Relaxed structures: P42/nmc Nb4O5(100) on P63/mmc Mg(0001)

3 cells of Nb4O5(100) on 11 of Mg(0001), with [011] along [5-4-10]; the film is strained by +1.9% and −3.5% in the plane and +1.0% along its normal. The learned potential PET-MAD placed the film on the substrate, for up to three pairs of terminations. DFT then relaxed up to 6 Å on each side of the interface, with the rest of the substrate held and the rest of the film rigid, and the same atoms of each slab alone.

The interface (55 Mg, 48 Nb and 60 O atoms), relaxed in r2SCAN+rVV10:
163
Lattice="-1.5709 8.1625 0 -10.9962 -2.7208 0 0 0 38.4" pbc="T T F"
Mg -9.425 -1.814 6.575
Mg -10.996 0.907 6.575
Mg -7.854 0.907 6.575
Mg -4.713 0.907 6.575
Mg -1.571 0.907 6.575
Mg -9.425 3.628 6.575
Mg -6.283 3.628 6.575
Mg -3.142 3.628 6.575
Mg -7.854 6.349 6.575
Mg -4.713 6.349 6.575
Mg -1.571 6.349 6.575
Mg -10.995 -0.908 9.191
Mg -7.853 -0.908 9.191
Mg -4.711 -0.908 9.191
Mg -9.424 1.813 9.191
Mg -6.282 1.813 9.191
Mg -3.14 1.813 9.191
Mg -10.995 4.534 9.191
Mg -7.853 4.534 9.191
Mg -4.711 4.534 9.191
Mg -1.57 4.534 9.191
Mg -3.14 7.255 9.191
Mg -9.425 -1.814 11.789
Mg -10.996 0.907 11.789
Mg -7.854 0.907 11.789
Mg -4.713 0.907 11.789
Mg -1.571 0.907 11.789
Mg -9.425 3.628 11.789
Mg -6.283 3.628 11.789
Mg -3.142 3.628 11.789
Mg -7.854 6.349 11.789
Mg -4.713 6.349 11.789
Mg -1.571 6.349 11.789
Mg -9.461 1.747 14.196
Mg -7.876 -0.812 14.304
Mg -4.767 4.543 14.299
Mg -1.435 4.513 14.256
Mg -7.861 4.679 14.288
Mg -3.154 1.71 14.422
Mg -3.061 7.133 14.445
Mg -6.383 1.91 14.477
Mg -11.013 -1.016 14.638
Mg -10.874 4.535 14.587
Mg -4.787 -0.877 15.111
Mg -3.038 3.86 16.543
Mg -8.517 2.884 16.617
Mg -6.311 4.63 16.949
Mg -1.413 6.167 17.026
Mg -10.575 0.912 17.105
Mg -4.836 1.76 17.141
Mg -9.107 6.223 17.125
Mg -2.379 -0.025 17.169
O -9.133 1.814 18.43
O -3.922 3.241 18.414
O -7.087 -0.51 18.542
Mg -10.326 -1.895 18.656
O -1.287 0.822 18.672
O -11.847 4.27 18.742
O -5.91 5.335 18.742
Nb -5.014 -0.801 18.837
Mg -7.212 1.428 18.786
Mg -3.983 5.272 18.801
Nb -1.858 2.811 18.876
Nb -9.837 3.867 18.908
Nb -7.581 -1.708 20.132
Nb -10.329 1.085 20.094
Nb -4.445 1.961 20.098
O -9.588 -0.963 20.226
Nb -2.519 0.126 20.155
O -6.533 2.623 20.183
Nb -7.173 4.64 20.171
Nb -1.299 5.596 20.179
O -3.314 6.298 20.29
Nb -5.09 -0.726 21.49
Nb -1.938 2.877 21.485
Nb -9.789 3.788 21.516
O -7.114 -0.156 21.568
O -1.222 0.86 21.599
O -9.069 1.764 21.592
O -3.978 3.479 21.558
O -11.816 4.365 21.608
O -5.958 5.412 21.601
O -3.133 -0.657 22.104
O -10.964 0.251 22.053
O -5.107 1.294 22.051
O -7.827 3.862 22.099
O -1.959 4.892 22.096
O -9.811 5.807 22.095
Nb -10.251 -1.759 22.155
Nb -7.114 1.857 22.179
Nb -3.978 5.486 22.182
Nb -7.75 -0.883 23.505
Nb -1.845 0.089 23.512
Nb -9.705 0.982 23.5
O -2.527 2.177 23.493
Nb -4.611 2.746 23.499
O -10.377 3.074 23.506
Nb -6.56 4.622 23.518
Nb -1.468 6.371 23.517
O -7.232 6.717 23.497
Nb -10.265 -1.775 24.874
O -3.107 -0.661 24.95
O -10.962 0.246 24.95
O -5.099 1.285 24.944
Nb -7.123 1.853 24.874
O -7.82 3.873 24.95
O -1.957 4.913 24.944
Nb -3.981 5.481 24.874
O -9.812 5.82 24.944
O -7.102 -0.17 25.44
O -1.242 0.868 25.434
O -9.096 1.775 25.434
O -3.961 3.458 25.44
O -11.815 4.365 25.44
O -5.955 5.402 25.434
Nb -5.075 -0.737 25.511
Nb -1.934 2.891 25.511
Nb -9.788 3.798 25.511
Nb -7.598 -1.633 26.863
O -9.667 -1.052 26.867
Nb -2.505 0.122 26.856
Nb -10.359 1.029 26.856
Nb -4.456 1.994 26.863
O -6.525 2.576 26.867
Nb -7.217 4.656 26.856
Nb -1.315 5.622 26.863
O -3.383 6.204 26.867
Nb -5.1 -0.768 28.221
Nb -1.958 2.86 28.221
Nb -9.812 3.767 28.221
O -7.092 -0.164 28.267
O -1.228 0.882 28.257
O -9.082 1.789 28.257
O -3.95 3.464 28.267
O -11.804 4.371 28.267
O -5.941 5.417 28.257
O -3.095 -0.668 28.773
O -10.949 0.239 28.773
O -5.094 1.291 28.802
O -7.807 3.867 28.773
O -1.952 4.919 28.802
O -9.806 5.826 28.802
Nb -10.271 -1.795 28.855
Nb -7.13 1.833 28.855
Nb -3.988 5.461 28.855
Nb -7.717 -0.983 30.234
Nb -1.952 0.096 30.211
Nb -9.806 1.002 30.211
Nb -4.576 2.645 30.234
Nb -6.665 4.63 30.211
Nb -1.434 6.273 30.234
O -2.655 1.994 30.257
O -10.509 2.901 30.257
O -7.367 6.529 30.257
Nb -10.168 -1.557 31.515
Nb -7.027 2.071 31.515
Nb -3.885 5.699 31.515
O -2.885 -0.67 31.759
O -10.739 0.237 31.759
O -7.597 3.865 31.759
O -8.337 -1.908 31.852
O -5.195 1.72 31.852
O -2.054 5.347 31.852

The strained slab of P42/nmc Nb4O5(100) alone (48 Nb and 60 O atoms), relaxed in r2SCAN+rVV10:
108
Lattice="-1.5709 8.1625 0 -10.9962 -2.7208 0 0 0 26.88" pbc="T T F"
O -7.029 -0.535 6.799
O -3.887 3.093 6.799
O -11.742 4 6.799
O -1.363 0.85 6.936
O -9.218 1.757 6.936
O -6.076 5.385 6.936
Nb -5.183 -0.99 7.068
Nb -2.042 2.637 7.068
Nb -9.896 3.544 7.068
Nb -7.573 -1.514 8.381
O -9.546 -0.895 8.411
Nb -2.364 0.09 8.406
Nb -10.218 0.997 8.405
Nb -4.431 2.113 8.381
O -6.405 2.732 8.411
Nb -7.077 4.625 8.405
Nb -1.289 5.741 8.381
O -3.263 6.36 8.411
Nb -5.056 -0.705 9.716
Nb -1.914 2.923 9.716
Nb -9.769 3.83 9.716
O -7.091 -0.161 9.835
O -1.234 0.877 9.849
O -9.089 1.784 9.849
O -3.95 3.467 9.835
O -11.804 4.374 9.835
O -5.947 5.412 9.849
O -5.099 1.299 10.342
O -1.957 4.927 10.342
O -9.812 5.834 10.342
Nb -10.235 -1.75 10.389
O -3.109 -0.674 10.362
O -10.964 0.233 10.362
Nb -7.093 1.877 10.389
O -7.822 3.861 10.362
Nb -3.951 5.505 10.389
O -2.52 2.169 11.735
O -10.374 3.076 11.735
O -7.232 6.704 11.735
Nb -7.739 -0.884 11.756
Nb -1.838 0.089 11.759
Nb -9.692 0.996 11.759
Nb -4.598 2.744 11.756
Nb -6.551 4.624 11.759
Nb -1.456 6.372 11.756
Nb -10.258 -1.778 13.113
Nb -7.116 1.85 13.113
Nb -3.974 5.478 13.113
O -3.1 -0.664 13.189
O -10.955 0.242 13.189
O -5.092 1.282 13.183
O -7.813 3.87 13.189
O -1.95 4.91 13.183
O -9.805 5.817 13.183
O -7.095 -0.173 13.679
O -1.235 0.864 13.674
O -9.089 1.771 13.674
O -3.954 3.454 13.679
O -11.808 4.361 13.679
O -5.948 5.399 13.674
Nb -5.068 -0.74 13.75
Nb -1.927 2.888 13.75
Nb -9.781 3.795 13.75
Nb -7.591 -1.637 15.102
O -9.66 -1.055 15.107
Nb -2.497 0.118 15.095
Nb -10.352 1.025 15.095
Nb -4.449 1.991 15.102
O -6.518 2.573 15.107
Nb -7.21 4.653 15.095
Nb -1.308 5.619 15.102
O -3.376 6.2 15.107
Nb -5.093 -0.771 16.46
O -7.085 -0.167 16.506
O -1.221 0.879 16.497
O -9.075 1.786 16.497
Nb -1.951 2.857 16.46
O -3.943 3.461 16.506
Nb -9.805 3.764 16.46
O -11.797 4.368 16.506
O -5.934 5.413 16.497
O -3.088 -0.671 17.012
O -10.942 0.236 17.012
O -5.087 1.288 17.042
O -7.8 3.864 17.012
O -1.945 4.916 17.042
O -9.799 5.823 17.042
Nb -10.264 -1.798 17.094
Nb -7.123 1.83 17.094
Nb -3.981 5.458 17.094
Nb -7.71 -0.986 18.474
Nb -1.945 0.092 18.45
Nb -9.8 0.999 18.45
O -2.648 1.991 18.496
Nb -4.569 2.642 18.474
O -10.502 2.898 18.496
Nb -6.658 4.627 18.45
Nb -1.427 6.269 18.474
O -7.36 6.526 18.496
Nb -10.162 -1.56 19.755
Nb -7.02 2.067 19.755
Nb -3.878 5.695 19.755
O -2.878 -0.673 19.998
O -10.732 0.234 19.998
O -7.59 3.861 19.998
O -8.33 -1.911 20.091
O -5.188 1.716 20.091
O -2.046 5.344 20.091

The interface (55 Mg, 48 Nb and 60 O atoms), relaxed in r2SCAN+rVV10:
163
Lattice="-1.5709 8.1625 0 -10.9962 -2.7208 0 0 0 38.4" pbc="T T F"
Mg -9.425 -1.814 6.757
Mg -10.996 0.907 6.757
Mg -7.854 0.907 6.757
Mg -4.713 0.907 6.757
Mg -1.571 0.907 6.757
Mg -9.425 3.628 6.757
Mg -6.283 3.628 6.757
Mg -3.142 3.628 6.757
Mg -7.854 6.349 6.757
Mg -4.713 6.349 6.757
Mg -1.571 6.349 6.757
Mg -10.995 -0.908 9.373
Mg -7.853 -0.908 9.373
Mg -4.711 -0.908 9.373
Mg -9.424 1.813 9.373
Mg -6.282 1.813 9.373
Mg -3.14 1.813 9.373
Mg -10.995 4.534 9.373
Mg -7.853 4.534 9.373
Mg -4.711 4.534 9.373
Mg -1.57 4.534 9.373
Mg -3.14 7.255 9.373
Mg -9.425 -1.814 11.97
Mg -10.996 0.907 11.97
Mg -7.854 0.907 11.97
Mg -4.713 0.907 11.97
Mg -1.571 0.907 11.97
Mg -9.425 3.628 11.97
Mg -6.283 3.628 11.97
Mg -3.142 3.628 11.97
Mg -7.854 6.349 11.97
Mg -4.713 6.349 11.97
Mg -1.571 6.349 11.97
Mg -3.203 7.312 14.344
Mg -3.216 1.926 14.408
Mg -1.65 4.565 14.433
Mg -7.879 -0.943 14.471
Mg -9.387 1.815 14.503
Mg -7.791 4.473 14.491
Mg -4.726 -0.921 14.754
Mg -10.938 4.529 14.764
Mg -11.056 -0.92 14.852
Mg -6.262 1.755 14.865
Mg -4.702 4.569 15.025
Mg -2.672 0.479 16.846
Mg -11.1 1.542 16.912
Mg -2.053 6.508 16.863
Mg -8.313 5.944 17.011
Mg -8.365 0.502 17.178
Mg -6.821 3.21 17.669
Mg -5.389 0.034 18.137
Mg -2.539 3.284 18.099
Mg -10.778 -1.568 18.155
Mg -10.094 4.012 18.18
Mg -4.727 5.808 18.297
Nb -7.869 -1.207 19.732
Nb -1.609 5.932 19.734
O -10.025 -0.741 19.787
Nb -2.855 0.45 19.786
Nb -10.689 1.273 19.801
Nb -4.825 2.421 19.814
O -6.797 3.075 19.752
Nb -7.59 5.104 19.804
O -3.701 6.607 19.835
Nb -5.409 -0.358 21.059
Nb -2.274 3.236 21.059
Nb -10.176 4.126 21.085
O -7.454 0.214 21.171
O -1.565 1.216 21.17
O -9.43 2.134 21.155
O -4.303 3.838 21.206
O -12.182 4.715 21.161
O -6.264 5.782 21.193
O -8.598 -1.996 21.645
O -3.449 -0.3 21.698
O -11.3 0.562 21.697
O -5.453 1.662 21.684
Nb -7.456 2.245 21.717
O -8.185 4.243 21.673
O -2.296 5.255 21.67
Nb -10.596 -1.437 21.758
Nb -4.296 5.856 21.764
O -5.944 -1.013 23.032
O -2.808 2.6 23.032
O -10.66 3.503 23.024
Nb -8.083 -0.506 23.083
Nb -2.168 0.46 23.102
Nb -10.019 1.341 23.098
Nb -4.943 3.136 23.107
Nb -6.889 4.997 23.095
Nb -1.804 6.746 23.093
O -8.556 -1.964 24.524
Nb -10.581 -1.408 24.477
O -3.428 -0.28 24.537
O -11.28 0.618 24.534
O -5.424 1.667 24.524
Nb -7.445 2.231 24.458
O -8.144 4.253 24.531
O -2.276 5.293 24.531
Nb -4.298 5.859 24.479
O -7.42 0.212 25.018
O -1.559 1.249 25.012
O -9.414 2.156 25.012
O -4.278 3.84 25.018
O -12.132 4.746 25.018
O -6.272 5.784 25.012
Nb -5.393 -0.355 25.089
Nb -2.251 3.273 25.089
Nb -10.105 4.18 25.089
Nb -7.924 -1.254 26.448
O -9.992 -0.668 26.449
Nb -2.829 0.509 26.449
Nb -10.683 1.416 26.449
Nb -4.783 2.373 26.448
O -6.85 2.959 26.449
Nb -7.541 5.044 26.449
Nb -1.641 6.001 26.448
O -3.708 6.587 26.449
Nb -5.385 -0.336 27.744
Nb -2.243 3.292 27.744
Nb -10.098 4.199 27.744
O -7.428 0.196 27.89
O -1.587 1.253 27.904
O -9.442 2.16 27.904
O -4.286 3.824 27.89
O -12.14 4.731 27.89
O -6.3 5.788 27.904
O -8.585 -1.952 28.353
O -3.426 -0.301 28.372
O -11.28 0.606 28.372
O -5.443 1.675 28.353
O -8.138 4.233 28.372
O -2.301 5.303 28.353
Nb -10.614 -1.415 28.46
Nb -7.473 2.212 28.46
Nb -4.331 5.84 28.46
O -5.98 -1.071 29.724
O -2.839 2.557 29.724
O -10.693 3.464 29.724
Nb -8.106 -0.523 29.831
Nb -4.964 3.104 29.831
Nb -1.822 6.732 29.831
Nb -2.183 0.394 29.864
Nb -10.037 1.301 29.864
Nb -6.896 4.929 29.864
Nb -10.593 -1.435 31.081
Nb -7.451 2.192 31.081
Nb -4.309 5.82 31.081
O -8.501 -2.022 31.154
O -5.359 1.606 31.154
O -2.218 5.233 31.154
O -3.402 -0.32 31.282
O -11.257 0.587 31.282
O -8.115 4.215 31.282
Nb -5.391 -0.384 31.388
Nb -2.249 3.243 31.388
Nb -10.103 4.15 31.388
O -7.265 0.183 31.709
O -1.619 1.381 31.69
O -9.473 2.287 31.69
O -4.123 3.81 31.709
O -11.977 4.717 31.709
O -6.331 5.915 31.69

The strained slab of P42/nmc Nb4O5(100) alone (48 Nb and 60 O atoms), relaxed in r2SCAN+rVV10:
108
Lattice="-1.5709 8.1625 0 -10.9962 -2.7208 0 0 0 25.92" pbc="T T F"
O -9.492 0.048 6.453
O -6.35 3.675 6.453
O -3.208 7.303 6.453
Nb -8.417 -1.049 7.617
Nb -2.874 0.191 7.554
Nb -10.728 1.098 7.554
Nb -5.276 2.579 7.617
Nb -7.586 4.726 7.554
Nb -2.134 6.206 7.617
Nb -5.413 -0.428 8.684
O -7.403 0.225 8.702
Nb -2.272 3.2 8.684
O -4.261 3.853 8.702
Nb -10.126 4.107 8.684
O -12.115 4.76 8.702
O -1.677 1.175 8.874
O -9.532 2.082 8.874
O -6.39 5.709 8.874
O -8.641 -2.023 9.392
Nb -10.653 -1.386 9.437
O -5.499 1.605 9.392
Nb -7.512 2.242 9.437
O -2.358 5.233 9.392
Nb -4.37 5.87 9.437
O -3.545 -0.312 9.462
O -11.4 0.595 9.462
O -8.258 4.223 9.462
O -5.995 -1.044 10.684
O -2.853 2.583 10.684
O -10.707 3.49 10.684
Nb -8.103 -0.519 10.758
Nb -2.191 0.447 10.809
Nb -10.045 1.354 10.809
Nb -4.962 3.109 10.758
Nb -6.903 4.982 10.809
Nb -1.82 6.736 10.758
Nb -10.599 -1.4 12.138
Nb -7.458 2.227 12.138
Nb -4.316 5.855 12.138
O -8.589 -1.961 12.183
O -3.456 -0.305 12.206
O -11.31 0.602 12.206
O -5.448 1.667 12.183
O -8.168 4.229 12.206
O -2.306 5.294 12.183
O -7.445 0.206 12.685
O -1.584 1.243 12.68
O -9.439 2.15 12.68
O -4.303 3.833 12.685
O -12.157 4.74 12.685
O -6.297 5.778 12.68
Nb -5.418 -0.361 12.756
Nb -2.276 3.267 12.756
Nb -10.13 4.173 12.756
Nb -7.949 -1.26 14.115
O -10.017 -0.674 14.116
Nb -2.854 0.503 14.116
Nb -10.708 1.41 14.116
Nb -4.808 2.367 14.115
O -6.875 2.953 14.116
Nb -7.566 5.038 14.116
Nb -1.666 5.995 14.115
O -3.733 6.581 14.116
Nb -5.41 -0.342 15.411
Nb -2.268 3.286 15.411
Nb -10.123 4.193 15.411
O -7.453 0.19 15.557
O -1.613 1.247 15.571
O -9.467 2.154 15.571
O -4.311 3.818 15.557
O -12.165 4.725 15.557
O -6.325 5.782 15.571
O -8.61 -1.958 16.02
O -3.451 -0.307 16.04
O -11.305 0.6 16.04
O -5.468 1.669 16.02
O -8.164 4.227 16.04
O -2.326 5.297 16.02
Nb -10.64 -1.421 16.127
Nb -7.498 2.206 16.127
Nb -4.356 5.834 16.127
O -6.006 -1.077 17.391
O -2.864 2.551 17.391
O -10.718 3.458 17.391
Nb -8.131 -0.53 17.498
Nb -2.208 0.388 17.531
Nb -10.062 1.295 17.531
Nb -4.989 3.098 17.498
Nb -6.921 4.923 17.531
Nb -1.847 6.726 17.498
Nb -10.618 -1.442 18.748
Nb -7.476 2.186 18.748
Nb -4.334 5.814 18.748
O -8.526 -2.028 18.821
O -5.384 1.599 18.821
O -2.243 5.227 18.821
O -3.427 -0.326 18.949
O -11.282 0.581 18.949
O -8.14 4.209 18.949
Nb -5.416 -0.391 19.055
Nb -2.274 3.237 19.055
Nb -10.128 4.144 19.055
O -7.29 0.176 19.376
O -1.644 1.374 19.357
O -9.498 2.281 19.357
O -4.148 3.804 19.376
O -12.002 4.711 19.376
O -6.356 5.909 19.357

The interface (55 Mg, 48 Nb and 60 O atoms), relaxed in r2SCAN+rVV10:
163
Lattice="-1.5709 8.1625 0 -10.9962 -2.7208 0 0 0 40.32" pbc="T T F"
Mg -9.425 -1.814 7.371
Mg -10.996 0.907 7.371
Mg -7.854 0.907 7.371
Mg -4.713 0.907 7.371
Mg -1.571 0.907 7.371
Mg -9.425 3.628 7.371
Mg -6.283 3.628 7.371
Mg -3.142 3.628 7.371
Mg -7.854 6.349 7.371
Mg -4.713 6.349 7.371
Mg -1.571 6.349 7.371
Mg -10.995 -0.908 9.988
Mg -7.853 -0.908 9.988
Mg -4.711 -0.908 9.988
Mg -9.424 1.813 9.988
Mg -6.282 1.813 9.988
Mg -3.14 1.813 9.988
Mg -10.995 4.534 9.988
Mg -7.853 4.534 9.988
Mg -4.711 4.534 9.988
Mg -1.57 4.534 9.988
Mg -3.14 7.255 9.988
Mg -9.425 -1.814 12.585
Mg -10.996 0.907 12.585
Mg -7.854 0.907 12.585
Mg -4.713 0.907 12.585
Mg -1.571 0.907 12.585
Mg -9.425 3.628 12.585
Mg -6.283 3.628 12.585
Mg -3.142 3.628 12.585
Mg -7.854 6.349 12.585
Mg -4.713 6.349 12.585
Mg -1.571 6.349 12.585
Mg -7.891 -0.912 15.093
Mg -4.706 -0.882 15.142
Mg -6.287 1.764 15.117
Mg -3.183 1.798 15.102
Mg -4.713 4.541 15.059
Mg -7.893 4.551 15.131
Mg -3.099 7.24 15.099
Mg -10.952 -0.864 15.22
Mg -9.471 1.891 15.166
Mg -1.545 4.572 15.295
Mg -10.948 4.586 15.763
Mg -1.669 0.854 17.513
Mg -6.284 3.565 17.459
Mg -7.997 0.831 17.577
Mg -3.279 3.532 17.637
Mg -7.897 6.403 17.629
Mg -4.863 6.322 17.672
Mg -11.157 0.906 18.135
Mg -1.886 6.245 18.12
Mg -9.592 -1.983 18.72
Mg -4.92 0.9 18.779
Mg -8.963 3.734 18.75
O -3.375 0.496 20.091
O -11.168 1.375 20.118
O -5.351 2.384 20.137
O -8.065 5.011 20.095
O -2.271 6.121 20.127
O -8.548 -1.185 20.191
Nb -6.019 4.47 20.33
Nb -1.389 -0.03 20.41
Nb -9.185 0.838 20.457
O -9.208 2.835 20.606
O -11.99 5.43 20.626
O -7.286 0.869 20.724
O -4.124 4.47 20.703
O -6.049 6.373 20.723
Nb -6.547 -1.161 20.759
O -1.339 1.868 20.772
Nb -3.364 2.504 20.784
Nb -11.283 3.389 20.776
Nb -4.065 -0.248 22.047
Nb -5.947 1.577 22.039
O -6.642 3.708 21.996
Nb -8.765 4.309 22.045
Nb -2.825 5.216 22.034
Nb -9.101 -2.071 22.061
O -9.836 0.017 22.079
Nb -0.902 3.407 22.062
O -3.541 7.311 22.059
Nb -6.544 -1.153 23.407
Nb -3.403 2.485 23.411
Nb -11.261 3.388 23.408
O -7.244 0.865 23.493
O -1.388 1.93 23.503
O -9.238 2.824 23.481
O -4.098 4.501 23.497
O -11.966 5.402 23.5
O -6.1 6.453 23.501
O -8.511 -1.225 23.98
O -3.383 0.461 23.981
O -11.228 1.372 23.989
O -5.378 2.41 23.962
O -8.087 4.985 23.979
O -2.237 6.045 23.97
Nb -1.354 -0.088 24.108
Nb -9.196 0.815 24.108
Nb -6.06 4.44 24.095
Nb -9.779 -1.963 25.414
O -5.946 -0.42 25.414
Nb -6.637 1.665 25.414
Nb -0.737 2.622 25.413
O -2.804 3.208 25.414
Nb -8.591 3.529 25.413
O -10.658 4.114 25.414
Nb -3.496 5.292 25.414
Nb -5.449 7.156 25.413
O -8.51 -1.222 26.85
Nb -1.35 -0.108 26.772
O -3.374 0.459 26.843
Nb -9.204 0.799 26.772
O -11.228 1.366 26.843
O -5.368 2.406 26.85
Nb -6.063 4.427 26.772
O -8.086 4.994 26.843
O -2.227 6.034 26.85
O -7.232 0.868 27.318
O -1.371 1.916 27.324
O -9.225 2.823 27.324
O -4.09 4.496 27.318
O -11.944 5.403 27.318
O -6.083 6.451 27.324
Nb -6.534 -1.142 27.392
Nb -3.392 2.486 27.392
Nb -11.247 3.393 27.392
Nb -9.117 -2.016 28.735
Nb -4.016 -0.255 28.74
Nb -5.975 1.612 28.735
Nb -0.874 3.373 28.74
Nb -8.728 4.279 28.74
Nb -2.833 5.24 28.735
O -9.729 0.157 28.853
O -6.587 3.785 28.853
O -3.446 7.412 28.853
Nb -6.508 -1.129 30.05
O -7.306 0.835 30.112
O -1.369 1.829 30.091
Nb -3.367 2.498 30.05
O -9.223 2.736 30.091
Nb -11.221 3.406 30.05
O -4.164 4.462 30.112
O -12.019 5.369 30.112
O -6.081 6.364 30.091
O -8.511 -1.244 30.687
O -3.377 0.46 30.684
O -11.231 1.366 30.684
O -5.369 2.383 30.687
O -8.09 4.994 30.684
O -2.228 6.011 30.687
Nb -1.397 -0.167 30.844
Nb -9.252 0.739 30.844
Nb -6.11 4.367 30.844
Nb -9.678 -2.23 31.943
Nb -4.159 -0.919 31.931
Nb -6.536 1.398 31.943
Nb -1.017 2.709 31.931
Nb -8.872 3.616 31.931
Nb -3.394 5.026 31.943
O -5.28 0.328 32.978
O -2.138 3.956 32.978
O -9.992 4.863 32.978

The strained slab of P42/nmc Nb4O5(100) alone (48 Nb and 60 O atoms), relaxed in r2SCAN+rVV10:
108
Lattice="-1.5709 8.1625 0 -10.9962 -2.7208 0 0 0 25.92" pbc="T T F"
O -3.233 0.408 6.445
O -11.087 1.315 6.445
O -7.946 4.943 6.445
O -8.623 -1.08 6.488
O -5.481 2.547 6.488
O -2.34 6.175 6.488
Nb -1.395 -0.152 6.843
Nb -9.249 0.755 6.843
Nb -6.108 4.383 6.843
Nb -6.563 -1.189 7.131
O -7.273 0.831 7.053
O -1.351 1.829 7.144
Nb -3.421 2.439 7.131
O -9.205 2.735 7.144
Nb -11.276 3.345 7.131
O -4.131 4.458 7.053
O -11.986 5.366 7.053
O -6.063 6.363 7.144
Nb -9.118 -2.073 8.386
Nb -4.066 -0.249 8.412
Nb -5.977 1.554 8.386
Nb -0.924 3.379 8.412
Nb -8.779 4.286 8.412
Nb -2.835 5.182 8.386
O -9.755 0.147 8.521
O -6.614 3.775 8.521
O -3.472 7.403 8.521
Nb -6.565 -1.154 9.783
Nb -3.423 2.474 9.783
Nb -11.278 3.381 9.783
O -7.236 0.873 9.878
O -1.398 1.944 9.895
O -9.252 2.852 9.895
O -4.094 4.5 9.878
O -11.949 5.407 9.878
O -6.11 6.479 9.895
O -8.525 -1.212 10.354
O -3.382 0.464 10.366
O -11.237 1.371 10.366
O -5.383 2.416 10.354
O -8.095 4.999 10.366
O -2.241 6.043 10.354
Nb -1.335 -0.064 10.516
Nb -9.189 0.843 10.516
Nb -6.048 4.471 10.516
Nb -9.776 -1.946 11.808
O -5.943 -0.402 11.808
Nb -6.635 1.682 11.808
Nb -0.734 2.64 11.807
O -2.801 3.225 11.808
Nb -8.588 3.546 11.807
O -10.656 4.132 11.808
Nb -3.493 5.31 11.808
Nb -5.447 7.174 11.807
O -8.507 -1.204 13.244
Nb -1.347 -0.09 13.166
O -3.371 0.477 13.237
Nb -9.202 0.817 13.166
O -11.225 1.384 13.237
O -5.366 2.424 13.244
Nb -6.06 4.444 13.166
O -8.084 5.011 13.237
O -2.224 6.051 13.244
O -7.229 0.886 13.713
O -1.368 1.934 13.719
O -9.223 2.84 13.719
O -4.087 4.514 13.713
O -11.942 5.421 13.713
O -6.081 6.468 13.719
Nb -6.532 -1.124 13.787
Nb -3.39 2.504 13.787
Nb -11.244 3.411 13.787
Nb -9.114 -1.998 15.13
Nb -4.013 -0.237 15.135
Nb -5.972 1.63 15.13
Nb -0.871 3.39 15.135
Nb -8.726 4.297 15.135
Nb -2.831 5.257 15.13
O -9.726 0.175 15.247
O -6.585 3.802 15.247
O -3.443 7.43 15.247
Nb -6.506 -1.111 16.445
Nb -3.364 2.516 16.445
Nb -11.218 3.423 16.445
O -7.303 0.852 16.507
O -1.366 1.847 16.486
O -9.22 2.753 16.486
O -4.162 4.48 16.507
O -12.016 5.387 16.507
O -6.079 6.381 16.486
O -8.508 -1.227 17.081
O -3.374 0.477 17.079
O -11.229 1.384 17.079
O -5.367 2.401 17.081
O -8.087 5.012 17.079
O -2.225 6.029 17.081
Nb -1.395 -0.15 17.239
Nb -9.249 0.757 17.239
Nb -6.107 4.385 17.239
Nb -9.675 -2.212 18.337
Nb -4.156 -0.901 18.326
Nb -6.533 1.415 18.337
Nb -1.015 2.727 18.326
Nb -8.869 3.634 18.326
Nb -3.391 5.043 18.337
O -5.277 0.346 19.373
O -2.135 3.974 19.373
O -9.989 4.881 19.373
